Relaxed surfaces of K5AgO2Se (P4/mmm)

Miller indices refer to the conventional cell with roughly a = 5.3 Å, c = 9.2 Å. A slab's termination, or an adsorbate's site, needn't be the most stable one. Unless it was free, the lattice is the bulk crystal's, which may come from another functional.

A (100) slab with H added as an adsorbate (4 Ag, 1 H, 20 K, 8 O and 4 Se atoms, net moment 0.3 μB), relaxed in RPBE with the first 21 atoms held:
37
Lattice="5.4616 0 0 0 18.9635 0 0 0 26.4832" pbc="T T F"
K 0 7.449 6.574
K 0 11.515 6.574
Se 2.731 9.482 6.876
K 2.731 2.585 9.161
Ag 0 4.721 9.221
O 0 6.781 9.198
O 0 12.183 9.198
Ag 0 14.242 9.221
K 2.731 16.379 9.161
O 0 2.671 9.336
K 2.731 7.114 9.261
K 2.731 11.85 9.261
O 0 16.292 9.336
K 0 0 9.5
K 0 9.482 9.457
Se 2.731 0 11.786
K 0 2.457 12.002
K 0 7.025 11.982
K 0 11.939 11.982
K 0 16.507 12.002
Se 2.731 9.482 12.198
K 5.46 -0.001 14.537
K 5.46 9.748 14.597
O 0.002 12.262 14.634
K 2.73 2.334 14.719
K 2.729 16.663 14.709
O 5.461 2.672 14.806
K 2.73 7.027 14.775
Ag 0 14.301 14.753
O 5.46 16.348 14.791
Ag 5.461 4.701 14.932
K 2.732 12.218 14.974
O 5.461 6.922 15.138
H 5.461 7.005 16.113
Se 2.73 0 17.136
K 5.46 16.92 17.432
K 5.46 1.965 17.504

A (100) slab (4 Ag, 20 K, 8 O and 4 Se atoms), relaxed in RPBE with the first 21 atoms held:
36
Lattice="5.4616 0 0 0 18.9635 0 0 0 26.4832" pbc="T T F"
K 0 7.449 6.574
K 0 11.515 6.574
Se 2.731 9.482 6.876
K 2.731 2.585 9.161
Ag 0 4.721 9.221
O 0 6.781 9.198
O 0 12.183 9.198
Ag 0 14.242 9.221
K 2.731 16.379 9.161
O 0 2.671 9.336
K 2.731 7.114 9.261
K 2.731 11.85 9.261
O 0 16.292 9.336
K 0 0 9.5
K 0 9.482 9.457
Se 2.731 0 11.786
K 0 2.457 12.002
K 0 7.025 11.982
K 0 11.939 11.982
K 0 16.507 12.002
Se 2.731 9.482 12.198
K 0.001 0.002 14.531
K 0.001 9.485 14.479
O 0.001 12.157 14.647
K 2.731 2.369 14.724
O 0 6.813 14.653
K 2.731 16.6 14.722
O 0 2.704 14.785
Ag 0 4.763 14.766
K 2.731 6.898 14.821
K 2.732 12.07 14.815
Ag 0.001 14.207 14.764
O 0 16.267 14.785
Se 2.73 0.002 17.106
K 0 2.036 17.408
K 0 16.93 17.408

A (100) slab (6 Ag, 30 K, 12 O and 6 Se atoms), relaxed in r2SCAN+rVV10:
54
Lattice="5.2224 0 0 0 18.3346 0 0 0 31.2271" pbc="T T F"
K 0 7.171 7.82
K 0 11.164 7.82
Se 2.611 9.167 8.142
K 2.611 2.501 10.226
K 2.611 15.833 10.226
O 0 2.548 10.393
Ag 0 4.557 10.366
O 0 6.564 10.368
O 0 11.77 10.368
Ag 0 13.778 10.366
O 0 15.787 10.393
K 2.611 6.896 10.481
K 2.611 11.438 10.481
K 0 0 10.57
K 0 9.167 10.556
Se 2.611 0 12.838
K 0 2.279 12.977
K 0 6.861 13.017
K 0 11.474 13.017
K 0 16.056 12.977
Se 2.611 9.167 13.129
K 2.611 2.242 15.533
K 2.611 16.093 15.533
K 0 0 15.637
O 0 2.581 15.592
Ag 0 4.584 15.614
O 0 6.586 15.635
K 0 9.167 15.59
O 0 11.749 15.635
Ag 0 13.751 15.614
O 0 15.753 15.592
K 2.611 6.926 15.694
K 2.611 11.409 15.694
Se 2.611 0 18.098
K 0 2.306 18.211
K 0 16.028 18.211
K 0 6.889 18.251
K 0 11.446 18.251
Se 2.611 9.167 18.389
K 0 0 20.671
K 2.611 2.271 20.746
K 0 9.167 20.657
K 2.611 16.063 20.746
O 0 6.62 20.834
O 0 11.715 20.834
O 0 2.603 20.859
Ag 0 4.611 20.861
Ag 0 13.724 20.861
O 0 15.732 20.859
K 2.611 6.666 21.001
K 2.611 11.669 21.001
Se 2.611 0 23.085
K 0 1.996 23.407
K 0 16.338 23.407

A (100) slab (3 Ag, 15 K, 6 O and 3 Se atoms), relaxed in r2SCAN+rVV10 with the first 9 atoms held:
27
Lattice="5.2224 0 0 0 9.1673 0 0 0 28.6159" pbc="T T F"
K 0 0 13.002
K 2.611 2.252 13.002
O 0 2.581 13.002
Ag 0 4.584 13.002
O 0 6.586 13.002
K 2.611 6.915 13.002
Se 2.611 0 15.614
K 0 2.252 15.614
K 0 6.915 15.614
K 2.611 2.488 7.608
K 2.611 6.68 7.608
O 0 2.567 7.819
Ag 0 4.584 7.805
O 0 6.601 7.819
K 0 0 8.018
Se 2.611 0 10.299
K 0 2.306 10.388
K 0 6.861 10.388
K 0 0 18.091
K 2.611 2.288 18.196
K 2.611 6.879 18.196
O 0 2.581 18.285
Ag 0 4.584 18.304
O 0 6.586 18.285
Se 2.611 0 20.545
K 0 1.963 20.835
K 0 7.205 20.835

A (101) slab (6 Ag, 30 K, 12 O and 6 Se atoms), relaxed in r2SCAN+rVV10:
54
Lattice="10.4447 0 0 0 10.5504 0 0 0 29.1731" pbc="T T F"
K 0 10.446 8.155
K 2.746 1.999 8.867
K 7.699 1.999 8.867
K 0 7.123 9.016
K 5.222 7.626 9.043
O 0 2.123 9.059
O 5.222 2.322 9.296
Ag 0 3.881 10.01
Se 2.427 9.194 10.03
Se 8.018 9.194 10.03
Ag 5.222 4.133 10.079
K 5.222 0.45 10.971
O 0 5.638 11.008
O 5.222 5.944 10.973
K 2.619 5.997 11.202
K 7.826 5.997 11.202
K 0 0.722 11.295
K 0 7.922 12.385
K 5.222 7.903 12.525
K 0 4.623 13.419
K 5.222 4.67 13.372
K 2.605 9.932 13.401
K 7.84 9.932 13.401
O 5.222 10.216 13.557
O 0 10.178 13.673
Ag 5.222 1.42 14.516
Se 2.611 6.673 14.587
Se 7.834 6.673 14.587
Ag 0 1.376 14.657
O 5.222 3.168 15.5
O 0 3.129 15.616
K 2.618 3.413 15.772
K 7.827 3.413 15.772
K 0 8.676 15.801
K 5.222 8.723 15.755
K 0 5.443 16.648
K 5.222 5.424 16.788
K 5.222 2.073 17.879
K 2.603 7.348 17.971
K 7.842 7.348 17.971
K 0 2.345 18.202
O 0 7.402 18.2
O 5.222 7.708 18.165
Se 2.795 4.152 19.143
Se 7.65 4.152 19.143
Ag 0 9.213 19.094
Ag 5.222 9.465 19.164
O 0 0.474 19.877
O 5.222 0.672 20.114
K 0 5.72 20.13
K 5.222 6.223 20.157
K 2.476 0.797 20.306
K 7.968 0.797 20.306
K 5.222 2.9 21.019

A (110) slab (3 Ag, 15 K, 6 O and 3 Se atoms), relaxed in r2SCAN+rVV10:
27
Lattice="7.3855 0 0 0 9.1673 0 0 0 26.6383" pbc="T T F"
K 5.995 2.382 8.169
K 1.39 6.785 8.169
Ag 3.693 4.584 9.543
K 3.693 0 9.624
O 3.994 2.594 9.595
O 3.391 6.573 9.595
Se 0 0 9.761
K 1.905 2.295 11.346
K 5.481 6.873 11.346
K 5.548 2.225 11.612
K 1.837 6.942 11.612
K 0 0 13.319
Se 3.693 0 13.319
O 0.134 2.588 13.319
Ag 0 4.584 13.319
O 7.251 6.58 13.319
K 5.548 2.225 15.027
K 1.837 6.942 15.027
K 1.905 2.295 15.292
K 5.481 6.873 15.292
Se 0 0 16.877
K 3.693 0 17.014
O 3.994 2.594 17.044
O 3.391 6.573 17.044
Ag 3.693 4.584 17.095
K 5.995 2.382 18.47
K 1.39 6.785 18.47

A (201) slab (10 Ag, 50 K, 20 O and 10 Se atoms), relaxed in r2SCAN+rVV10 with the first 34 atoms held:
90
Lattice="10.4447 0 0 0 19.0638 0 0 0 28.1165" pbc="T T F"
O 0 15.151 12.096
O 5.222 15.151 12.096
K 0 5.935 12.186
K 5.222 5.935 12.186
K 2.611 15.467 12.186
K 7.834 15.467 12.186
Se 2.611 8.101 12.803
Se 7.834 8.101 12.803
K 0 17.633 12.803
K 5.222 17.633 12.803
K 2.611 0.735 13.42
K 7.834 0.735 13.42
K 0 10.267 13.42
K 5.222 10.267 13.42
O 0 1.051 13.51
O 5.222 1.051 13.51
Ag 0 2.978 14.058
Ag 5.222 2.978 14.058
O 0 4.904 14.607
O 5.222 4.904 14.607
K 2.611 5.22 14.697
K 7.834 5.22 14.697
K 0 14.752 14.697
K 5.222 14.752 14.697
K 0 7.386 15.314
K 5.222 7.386 15.314
Se 2.611 16.918 15.314
Se 7.834 16.918 15.314
K 0 0.02 15.931
K 5.222 0.02 15.931
K 2.611 9.552 15.931
K 7.834 9.552 15.931
O 0 9.868 16.021
O 5.222 9.868 16.021
K 10.442 0.018 8.122
Se 2.581 9.869 8.142
K 7.706 2.28 8.198
K 2.751 2.243 8.269
K 0.216 11.7 8.415
K 4.924 11.752 8.408
O 0.003 2.352 8.48
O 5.232 2.524 8.629
K 2.646 6.542 8.74
Ag 0.017 4.298 9.031
Ag 5.234 4.445 9.14
K 7.844 6.411 9.477
O 0.043 6.218 9.612
O 5.223 6.387 9.639
K 5.225 16.529 9.701
K 0.004 16.152 9.79
K 0.378 8.595 10.278
K 4.84 8.693 10.306
Se 2.476 18.207 10.285
Se 7.976 18.204 10.276
K 5.243 1.305 10.788
O 5.289 11.332 10.89
O 10.357 11.316 10.908
K 10.44 1.613 10.973
K 2.599 11.063 11.14
K 7.82 10.91 11.199
Ag 10.391 13.234 11.499
Ag 5.266 13.255 11.471
Ag 0.044 11.764 16.646
Ag 5.169 11.785 16.617
K 2.598 14.109 16.917
K 7.822 13.956 16.977
K 5.217 4.343 17.144
O 0.066 13.687 17.227
O 5.135 13.704 17.209
K 0.021 4.651 17.329
Se 2.754 6.816 17.84
Se 7.698 6.812 17.831
K 10.062 16.326 17.811
K 5.601 16.424 17.838
K 5.226 8.868 18.326
K 0.003 8.49 18.416
O 0 18.632 18.477
O 5.265 18.802 18.505
K 2.621 18.608 18.639
Ag 0.011 1.51 18.976
Ag 5.239 1.658 19.086
K 7.868 18.478 19.376
O 0.01 3.432 19.487
O 5.225 3.603 19.637
K 5.438 13.319 19.701
K 10.147 13.267 19.708
K 7.974 3.713 19.847
K 2.484 3.676 19.918
K 5.22 5.938 19.995
Se 7.803 15.15 19.975

A (001) slab (4 Ag, 20 K, 8 O and 4 Se atoms), relaxed in r2SCAN+rVV10:
36
Lattice="7.3855 0 0 0 7.3855 0 0 0 33.8946" pbc="T T F"
K 0 0 7.579
Se 3.693 0 8.066
K 2.005 1.804 10.041
K 5.381 1.804 10.041
K 2.005 5.582 10.041
K 5.381 5.582 10.041
O 0 0 10.145
O 3.693 3.693 10.546
Ag 0 0 12.181
Ag 3.693 3.693 12.524
O 0 0 14.191
O 3.693 3.693 14.524
K 1.842 1.844 14.693
K 5.543 1.844 14.693
K 1.842 5.541 14.693
K 5.543 5.541 14.693
K 0 0 16.862
Se 3.693 0 16.946
Se 0 3.693 16.948
K 3.693 3.693 17.033
K 1.85 1.849 19.201
K 5.535 1.849 19.201
K 1.85 5.537 19.201
K 5.535 5.537 19.201
O 0 0 19.37
O 3.693 3.693 19.704
Ag 0 0 21.371
Ag 3.693 3.693 21.714
O 0 0 23.349
O 3.693 3.693 23.75
K 1.688 1.889 23.854
K 5.698 1.889 23.854
K 1.688 5.496 23.854
K 5.698 5.496 23.854
Se 0 3.693 25.829
K 3.693 3.693 26.316

A (100) slab (8 Ag, 40 K, 16 O and 8 Se atoms), relaxed in r2SCAN+rVV10 with the first 30 atoms held:
72
Lattice="5.2224 0 0 0 18.3346 0 0 0 36.4494" pbc="T T F"
K 0 0 15.614
K 2.611 2.252 15.614
O 0 2.581 15.614
Ag 0 4.584 15.614
O 0 6.586 15.614
K 2.611 6.915 15.614
K 0 9.167 15.614
K 2.611 11.419 15.614
O 0 11.748 15.614
Ag 0 13.751 15.614
O 0 15.754 15.614
K 2.611 16.082 15.614
Se 2.611 0 18.225
K 0 2.252 18.225
K 0 6.915 18.225
Se 2.611 9.167 18.225
K 0 11.419 18.225
K 0 16.082 18.225
K 0 0 20.836
K 2.611 2.252 20.836
O 0 2.581 20.836
Ag 0 4.584 20.836
O 0 6.586 20.836
K 2.611 6.915 20.836
K 0 9.167 20.836
K 2.611 11.419 20.836
O 0 11.748 20.836
Ag 0 13.751 20.836
O 0 15.754 20.836
K 2.611 16.082 20.836
K 0 7.169 7.791
K 0 11.165 7.791
Se 2.611 9.167 8.11
K 2.611 2.502 10.256
O 0 6.56 10.342
O 0 11.775 10.342
K 2.611 15.833 10.256
O 0 2.543 10.421
Ag 0 4.552 10.37
K 2.611 6.895 10.45
K 2.611 11.44 10.45
Ag 0 13.782 10.37
O 0 15.791 10.421
K 0 9.167 10.523
K 0 0 10.616
Se 2.611 0 12.909
K 0 2.294 13.003
K 0 6.878 12.991
K 0 11.457 12.991
K 0 16.04 13.003
Se 2.611 9.167 13.073
Se 2.611 0 23.377
K 0 6.873 23.446
K 0 11.462 23.446
K 0 2.29 23.459
Se 2.611 9.167 23.54
K 0 16.045 23.459
K 0 9.167 25.834
K 0 0 25.927
K 2.611 2.272 26
O 0 6.624 26.028
O 0 11.711 26.028
K 2.611 16.062 26
O 0 2.608 26.108
Ag 0 4.615 26.08
Ag 0 13.72 26.08
O 0 15.727 26.108
K 2.611 6.666 26.193
K 2.611 11.669 26.193
Se 2.611 0 28.339
K 0 1.998 28.658
K 0 16.337 28.658

A (103) slab (4 Ag, 20 K, 8 O and 4 Se atoms), relaxed in r2SCAN+rVV10 with the first 15 atoms held:
36
Lattice="5.2224 0 0 0 18.152 0 0 0 27.4968" pbc="T T F"
K 0 12.528 11.736
K 2.611 3.492 11.805
Se 2.611 6.883 12.43
Ag 0 15.959 12.43
K 0 1.239 13.123
K 2.611 10.275 13.055
O 0 10.441 13.338
K 0 4.63 13.748
O 0 16.971 14.158
K 0 8.021 14.374
K 2.611 17.137 14.442
Se 2.611 2.376 15.067
Ag 0 11.452 15.067
K 2.611 5.767 15.692
K 0 14.883 15.761
K 2.611 1.772 7.607
O 0 1.274 8.058
K 0 13.082 8.697
K 0 17.263 9.382
Ag 0 2.376 9.732
Se 2.611 11.585 9.949
K 0 5.809 10.613
O 0 14.974 10.601
K 0 9.371 11.013
K 2.611 14.663 10.997
O 0 3.427 11.438
O 0 5.832 15.976
O 0 12.363 16.827
K 0 17.915 16.761
K 0 3.425 16.883
K 2.611 13.022 17.244
Se 2.611 16.114 17.308
Ag 0 6.915 17.676
K 0 10.348 18.35
O 0 8.007 19.342
K 2.611 7.505 19.828

A (101) slab (3 Ag, 15 K, 6 O and 3 Se atoms), relaxed in r2SCAN+rVV10 with the first 9 atoms held:
27
Lattice="5.2224 0 0 0 10.5504 0 0 0 28.0583" pbc="T T F"
K 2.611 9.922 12.318
K 0 4.716 12.357
O 0 10.208 12.48
Ag 0 1.398 13.472
Se 2.611 6.673 13.472
O 0 3.138 14.463
K 2.611 3.423 14.626
K 0 8.63 14.587
K 0 5.38 15.741
K 2.611 1.725 7.61
K 0 7.467 7.897
O 0 2.242 8.056
Ag 0 3.975 8.971
Se 2.611 9.071 9.139
K 0 0.48 9.853
O 0 5.754 9.914
K 2.611 5.894 10.013
K 0 7.958 11.195
K 0 2.035 16.785
K 2.611 7.326 16.769
O 0 7.577 17.117
Ag 0 9.351 18.055
Se 2.611 4.051 18.254
O 0 0.587 18.971
K 2.611 0.514 19.165
K 0 6.123 19.152
K 0 2.78 20.022

A (102) slab (6 Ag, 30 K, 12 O and 6 Se atoms), relaxed in r2SCAN+rVV10 with the first 28 atoms held:
54
Lattice="10.4447 0 0 0 13.8972 0 0 0 25.9543" pbc="T T F"
O 0 4.345 11.038
O 5.222 4.345 11.038
K 2.611 11.458 11.225
K 7.834 11.458 11.225
K 2.611 4.562 11.284
K 7.834 4.562 11.284
Se 2.611 8.01 11.255
Se 7.834 8.01 11.255
O 0 11.675 11.472
O 5.222 11.675 11.472
K 0 9.495 12.947
K 5.222 9.495 12.947
K 0 2.599 13.007
K 5.222 2.599 13.007
K 0 6.047 12.977
K 5.222 6.047 12.977
Ag 0 12.996 12.977
Ag 5.222 12.996 12.977
O 0 0.42 14.482
O 5.222 0.42 14.482
K 2.611 0.637 14.729
K 7.834 0.637 14.729
Se 2.611 4.085 14.7
Se 7.834 4.085 14.7
K 2.611 7.533 14.67
K 7.834 7.533 14.67
O 0 7.75 14.917
O 5.222 7.75 14.917
K 7.834 1.34 7.358
K 2.611 1.978 7.37
O 0.082 1.715 8.029
O 5.14 1.715 8.029
Se 7.834 11.903 8.137
Ag 0.038 3.028 9.498
Ag 5.184 3.028 9.498
K 5.643 10 9.5
K 10.024 10 9.5
K 5.467 13.584 9.484
K 10.2 13.584 9.484
K 0.007 6.407 9.601
K 5.215 6.407 9.601
K 5.23 5.688 16.353
K 10.437 5.688 16.353
K 0.421 2.094 16.455
K 4.802 2.094 16.455
Ag 5.26 9.067 16.456
Ag 10.407 9.067 16.456
K 0.245 12.407 16.47
K 4.978 12.407 16.47
Se 2.611 0.191 17.817
O 5.304 10.38 17.925
O 10.363 10.38 17.925
K 7.834 10.117 18.584
K 2.611 10.754 18.597

A (201) slab (5 Ag, 25 K, 10 O and 5 Se atoms), relaxed in r2SCAN+rVV10 with the first 15 atoms held:
45
Lattice="5.2224 0 0 0 19.0638 0 0 0 28.1165" pbc="T T F"
Se 2.611 8.101 12.186
K 0 17.633 12.186
K 2.611 0.735 12.803
K 0 10.267 12.803
O 0 1.051 12.893
Ag 0 2.978 13.441
O 0 4.904 13.99
K 2.611 5.22 14.08
K 0 14.752 14.08
K 0 7.386 14.697
Se 2.611 16.918 14.697
K 0 0.02 15.314
K 2.611 9.552 15.314
O 0 9.868 15.404
Ag 0 11.794 15.953
K 2.611 1.883 7.66
O 0 2.507 7.989
Ag 0 4.412 8.463
K 2.611 6.307 8.541
O 0 6.379 8.964
K 0 16.39 9.095
K 0 8.698 9.908
Se 2.611 18.205 9.906
K 0 1.246 10.153
K 2.611 11.223 10.2
O 0 11.231 10.423
Ag 0 13.177 10.931
O 0 15.118 11.446
K 0 5.801 11.476
K 2.611 15.419 11.577
K 0 4.358 16.515
O 0 13.698 16.55
K 2.611 14.046 16.53
K 0 16.255 17.065
Se 2.611 6.719 17.444
K 0 8.936 17.746
K 2.611 18.377 17.763
O 0 18.703 18.005
Ag 0 1.566 18.523
O 0 3.527 19.007
K 2.611 3.433 19.203
K 0 13.629 19.177
K 0 5.907 19.438
Se 2.611 15.579 19.445
K 0 17.405 20.275

A (106) slab (14 Ag, 70 K, 28 O and 14 Se atoms), relaxed in r2SCAN+rVV10:
126
Lattice="10.4447 0 0 0 32.6476 0 0 0 25.9009" pbc="T T F"
K 2.611 1.398 7.87
K 7.834 1.798 7.915
O 5.242 0.783 8.178
O 10.425 0.783 8.178
Se 7.834 24.817 8.235
K 5.622 22.245 8.624
K 10.045 22.245 8.624
K 0.007 14.335 8.665
K 5.216 14.335 8.665
K 5.487 30.98 8.651
K 10.18 30.98 8.651
Ag 6.474 6.021 8.798
Ag 9.193 6.021 8.798
K 7.834 27.957 8.841
O 5.239 11.855 8.977
K 7.834 11.887 9.049
O 10.428 11.855 8.977
K 2.611 11.884 9.126
K 2.611 28.448 9.423
O 5.232 28.523 9.48
O 10.435 28.523 9.48
Se 2.611 20.235 9.664
K 5.245 9.401 9.771
K 10.422 9.401 9.771
Se 7.834 20.172 9.842
K 0.014 18.054 9.875
K 5.209 18.054 9.875
K 5.408 25.849 9.954
K 10.259 25.849 9.954
Ag 5.244 1.313 10.098
Ag 10.423 1.313 10.098
O 5.312 6.788 10.339
O 10.355 6.788 10.339
K 2.611 6.81 10.508
Se 2.611 15.045 10.6
Se 7.834 14.99 10.637
K 2.611 23.12 10.855
K 7.834 23.233 11.015
O 0.059 23.457 11.001
O 5.163 23.457 11.001
K 7.834 7.152 11.294
Ag 5.25 29.055 11.427
Ag 10.417 29.055 11.427
K 5.301 4.428 11.53
K 10.366 4.428 11.53
K 5.311 12.391 11.46
K 10.356 12.391 11.46
K 0.027 20.796 11.741
K 5.195 20.796 11.741
O 5.248 1.864 12.018
O 10.419 1.864 12.018
Se 2.611 9.946 12.007
K 7.834 18.03 12.223
K 2.611 18.091 12.172
K 2.611 1.889 12.323
Se 7.834 10.113 12.363
K 7.834 1.966 12.477
O 0.016 18.265 12.538
O 5.206 18.265 12.538
K 0.021 15.648 12.665
K 5.201 15.648 12.665
K 0 7.586 12.95
K 5.222 7.586 12.95
Ag 0 23.91 12.95
Ag 5.222 23.91 12.95
K 5.244 32.172 13.236
K 10.424 32.172 13.236
K 2.611 13.207 13.424
O 5.238 29.556 13.363
O 10.429 29.556 13.363
Se 2.611 5.06 13.538
K 7.834 13.284 13.578
K 7.834 29.729 13.729
K 2.611 29.791 13.678
Se 7.834 5.227 13.894
O 0.025 13.309 13.883
O 5.197 13.309 13.883
K 5.25 27.024 14.16
K 10.417 27.024 14.16
K 0.088 2.781 14.441
K 5.134 2.781 14.441
K 0.079 10.745 14.371
K 5.143 10.745 14.371
Ag 0.028 18.766 14.474
Ag 5.194 18.766 14.474
K 2.611 8.021 14.607
O 5.282 24.364 14.9
O 10.385 24.364 14.9
K 2.611 24.587 14.886
K 7.834 24.701 15.046
Se 7.834 0.128 15.301
Se 2.611 0.182 15.264
K 7.834 8.363 15.393
O 0.09 8.385 15.562
O 5.133 8.385 15.562
Ag 0.022 13.859 15.803
Ag 5.201 13.859 15.803
K 0.185 21.972 15.947
K 5.037 21.972 15.947
K 5.236 29.767 16.026
K 10.431 29.767 16.026
K 0.023 5.772 16.13
K 5.199 5.772 16.13
Se 2.611 27.648 16.058
Se 7.834 27.586 16.237
O 0.01 19.297 16.42
O 5.213 19.297 16.42
K 7.834 19.373 16.478
K 7.834 3.289 16.775
O 0.017 3.318 16.924
K 2.611 3.286 16.852
O 5.206 3.318 16.924
Ag 1.251 9.152 17.103
Ag 3.971 9.152 17.103
K 2.611 19.863 17.06
K 5.229 0.837 17.236
K 10.438 0.837 17.236
K 0.264 16.84 17.25
K 4.958 16.84 17.25
K 0.4 25.575 17.277
K 4.822 25.575 17.277
O 0.02 14.39 17.723
O 5.203 14.39 17.723
Se 2.611 23.004 17.666
K 2.611 13.375 17.986
K 7.834 13.775 18.031

A (215) slab (8 Ag, 40 K, 16 O and 8 Se atoms), relaxed in r2SCAN+rVV10 with the first 31 atoms held:
72
Lattice="11.6775 0 0 0 14.846 0 0 0 28.8059" pbc="T T F"
O 9.342 3.918 12.106
Ag 2.336 0.844 12.24
Se 8.174 8.267 12.24
O 7.007 12.616 12.373
K 7.007 5.039 12.569
K 1.168 12.413 12.631
K 0 9.185 12.961
K 10.51 5.958 13.29
K 4.671 13.332 13.352
O 4.671 5.755 13.549
Ag 9.342 2.681 13.682
Se 3.503 10.104 13.682
O 2.336 14.453 13.815
K 2.336 6.876 14.011
K 8.174 14.25 14.074
K 7.007 11.022 14.403
K 5.839 7.795 14.732
K 0 0.323 14.795
O 0 7.592 14.991
Ag 4.671 4.518 15.124
Se 10.51 11.941 15.124
O 9.342 1.444 15.257
K 3.503 1.241 15.516
K 9.342 8.713 15.453
K 2.336 12.859 15.845
K 7.007 2.16 16.237
K 1.168 9.632 16.174
O 7.007 9.429 16.433
Ag 0 6.355 16.566
Se 5.839 13.778 16.566
O 4.671 3.281 16.699
K 9.097 14.821 7.755
Se 10.735 3.024 8.258
O 11.164 13.517 8.309
K 1.013 0.562 8.789
K 2.173 4.255 8.802
O 6.994 0.229 9.265
K 4.767 1.441 9.397
Ag 11.495 12.082 9.55
Se 5.697 4.518 9.698
K 8.984 5.283 9.777
K 10.502 8.675 9.809
K 8.161 2.267 10.222
K 2.198 9.636 10.364
O 2.361 2.024 10.621
Ag 6.982 13.868 10.791
Se 1.205 6.598 11.001
O 0.019 10.642 10.955
K 0.041 3.251 11.216
K 6.054 10.619 11.177
K 4.672 7.022 11.312
K 9.364 11.599 11.822
K 3.507 3.953 11.942
K 10.828 3.055 16.75
K 4.664 10.471 16.683
K 9.482 14.608 17.108
K 2.172 3.936 17.62
K 8 11.384 17.602
Se 1.33 0.549 17.92
Ag 7.092 8.121 17.955
O 11.605 5.093 18.145
O 2.436 11.102 18.051
K 4.928 5.815 18.203
K 4.537 1.502 18.483
K 0.294 12.275 18.488
Ag 2.855 9.281 18.909
K 9.185 5.617 19.015
K 3.729 12.958 19.07
O 7.022 6.729 19.384
O 3.327 7.426 19.513
K 0.981 6.746 19.799
K 5.396 7.945 20.825

A (113) slab (5 Ag, 25 K, 10 O and 5 Se atoms), relaxed in r2SCAN+rVV10 with the first 17 atoms held:
45
Lattice="7.3855 0 0 3.6928 14.3794 0 0 0 28.063" pbc="T T F"
K 1.846 2.986 12.296
K 5.539 2.986 12.296
O 3.693 10.335 12.488
Se 3.693 5.844 12.854
K 7.386 5.844 12.854
O 3.693 1.354 13.22
K 5.539 8.703 13.412
K 9.232 8.703 13.412
Ag 3.693 11.612 14.032
K 1.846 0.141 14.651
K 5.539 0.141 14.651
O 7.386 7.49 14.843
K 3.693 2.999 15.209
Se 7.386 2.999 15.209
O 3.693 12.888 15.575
K 1.846 5.858 15.767
K 5.539 5.858 15.767
O 7.386 1.474 8.253
K 7.386 10.936 8.363
K 5.486 14.207 8.396
K 9.285 14.207 8.396
Se 3.693 11.454 8.463
Ag 7.386 2.908 9.533
K 1.733 5.835 9.937
K 5.652 5.835 9.937
O 7.386 13.203 10.044
K 3.693 8.964 10.343
Se 7.386 8.575 10.675
O 7.386 4.362 10.947
K 5.53 11.693 11.102
K 9.241 11.693 11.102
Ag 3.693 0.08 11.623
Ag 7.386 8.74 16.398
K 5.724 11.689 16.858
K 9.047 11.689 16.858
O 3.693 4.554 17.224
K 7.386 0.221 17.336
Se 3.693 0.289 17.459
O 7.386 10.038 17.944
K 1.961 3.077 18.12
K 5.424 3.077 18.12
Ag 3.693 6.092 18.552
K 5.757 8.809 19.527
K 9.014 8.809 19.527
O 3.693 7.657 19.736
